Relaxed surfaces of PtTl (P6/mmm)

Miller indices refer to the conventional cell with roughly a = 5.7 Å, c = 4.7 Å. A slab's termination, or an adsorbate's site, needn't be the most stable one. Unless it was free, the lattice is the bulk crystal's, which may come from another functional.

A (0001) slab (6 Pt and 6 Tl atoms), relaxed in r2SCAN:
12
Lattice="5.6644 0 0 -2.8322 4.9055 0 0 0 23.8451" pbc="T T F"
Tl 2.832 1.635 7.224
Tl 0 0 9.285
Pt -1.386 2.47 9.625
Pt 1.386 2.47 9.625
Pt 0 4.87 9.625
Tl 2.832 1.635 11.876
Tl 0 3.27 11.969
Pt 2.832 0.035 14.221
Pt 1.446 2.435 14.221
Pt 4.218 2.435 14.221
Tl 0 0 14.56
Tl 0 3.27 16.621

A (0001) slab with H added as an adsorbate (1 H, 18 Pt and 18 Tl atoms), relaxed in r2SCAN with the first 21 atoms held:
37
Lattice="0 9.8111 0 -8.4967 4.9055 0 0 0 23.8451" pbc="T T F"
Tl -2.832 1.635 5.974
Tl -5.664 6.541 5.974
Tl 0 6.541 5.974
Tl 0 0 8.035
Tl -2.832 4.906 8.035
Tl -5.664 9.811 8.035
Pt -4.279 2.47 8.375
Pt -1.386 2.47 8.375
Pt -5.664 4.87 8.375
Pt 0 4.87 8.375
Pt -7.111 7.376 8.375
Pt -4.218 7.376 8.375
Pt -1.446 7.376 8.375
Pt -2.832 9.776 8.375
Pt -7.05 12.281 8.375
Tl -2.832 1.635 10.626
Tl -5.664 6.541 10.626
Tl 0 6.541 10.626
Tl -5.664 3.27 10.719
Tl 0 3.27 10.719
Tl -2.832 8.176 10.719
Pt -4.215 2.441 12.973
Pt -1.443 2.43 12.973
Pt -1.389 7.335 12.973
Pt -8.49 9.846 12.973
Pt -2.839 9.846 12.973
Pt -7.114 12.252 12.973
Pt -5.664 4.896 13.063
Pt -7.089 7.363 13.063
Pt -4.24 7.363 13.063
Tl -2.816 4.896 13.262
Tl -5.664 9.83 13.262
Tl -0.016 9.802 13.262
H -5.664 6.541 13.885
Tl -0.107 3.332 15.412
Tl -2.725 8.238 15.412
Tl -5.664 12.958 15.412

A (0001) slab with S added as an adsorbate (18 Pt, 1 S and 18 Tl atoms), relaxed in r2SCAN with the first 21 atoms held:
37
Lattice="0 9.8111 0 -8.4967 4.9055 0 0 0 23.8451" pbc="T T F"
Tl -2.832 1.635 5.974
Tl -5.664 6.541 5.974
Tl 0 6.541 5.974
Tl 0 0 8.035
Tl -2.832 4.906 8.035
Tl -5.664 9.811 8.035
Pt -4.279 2.47 8.375
Pt -1.386 2.47 8.375
Pt -5.664 4.87 8.375
Pt 0 4.87 8.375
Pt -7.111 7.376 8.375
Pt -4.218 7.376 8.375
Pt -1.446 7.376 8.375
Pt -2.832 9.776 8.375
Pt -7.05 12.281 8.375
Tl -2.832 1.635 10.626
Tl -5.664 6.541 10.626
Tl 0 6.541 10.626
Tl -5.664 3.27 10.719
Tl 0 3.27 10.719
Tl -2.832 8.176 10.719
Pt -4.279 2.47 12.984
Pt -1.386 2.47 12.984
Pt -5.676 4.949 12.984
Pt -7.037 7.346 12.983
Pt -4.28 7.327 12.984
Pt -1.384 7.327 12.983
Pt -2.832 9.776 12.984
Pt -8.485 9.855 12.984
Pt -7.124 12.252 12.984
Tl -8.475 4.893 13.14
Tl -2.832 4.93 13.141
Tl -5.686 9.799 13.141
S -2.832 1.635 14.755
Tl -5.762 3.327 15.459
Tl -2.832 8.063 15.459
Tl -8.399 8.232 15.459

A (0001) slab with S added as an adsorbate (18 Pt, 1 S and 18 Tl atoms), relaxed in r2SCAN with the first 21 atoms held:
37
Lattice="0 9.8111 0 -8.4967 4.9055 0 0 0 23.8451" pbc="T T F"
Tl -2.832 1.635 5.974
Tl -5.664 6.541 5.974
Tl 0 6.541 5.974
Tl 0 0 8.035
Tl -2.832 4.906 8.035
Tl -5.664 9.811 8.035
Pt -4.279 2.47 8.375
Pt -1.386 2.47 8.375
Pt -5.664 4.87 8.375
Pt 0 4.87 8.375
Pt -7.111 7.376 8.375
Pt -4.218 7.376 8.375
Pt -1.446 7.376 8.375
Pt -2.832 9.776 8.375
Pt -7.05 12.281 8.375
Tl -2.832 1.635 10.626
Tl -5.664 6.541 10.626
Tl 0 6.541 10.626
Tl -5.664 3.27 10.719
Tl 0 3.27 10.719
Tl -2.832 8.176 10.719
Pt -4.239 2.448 12.947
Pt -1.444 2.456 12.939
Pt -5.648 4.928 12.939
Pt 0 4.916 12.947
Pt -1.405 7.333 12.939
Pt -7.053 7.361 12.939
Pt -4.257 7.353 12.947
Pt -2.849 9.833 12.939
Pt -7.092 12.238 12.939
Tl 0 0 13.214
Tl -2.832 4.906 13.334
Tl -5.664 9.811 13.334
Tl 0 2.814 15.589
Tl -6.06 3.499 15.589
Tl -2.437 8.404 15.589
S 0 0 15.924
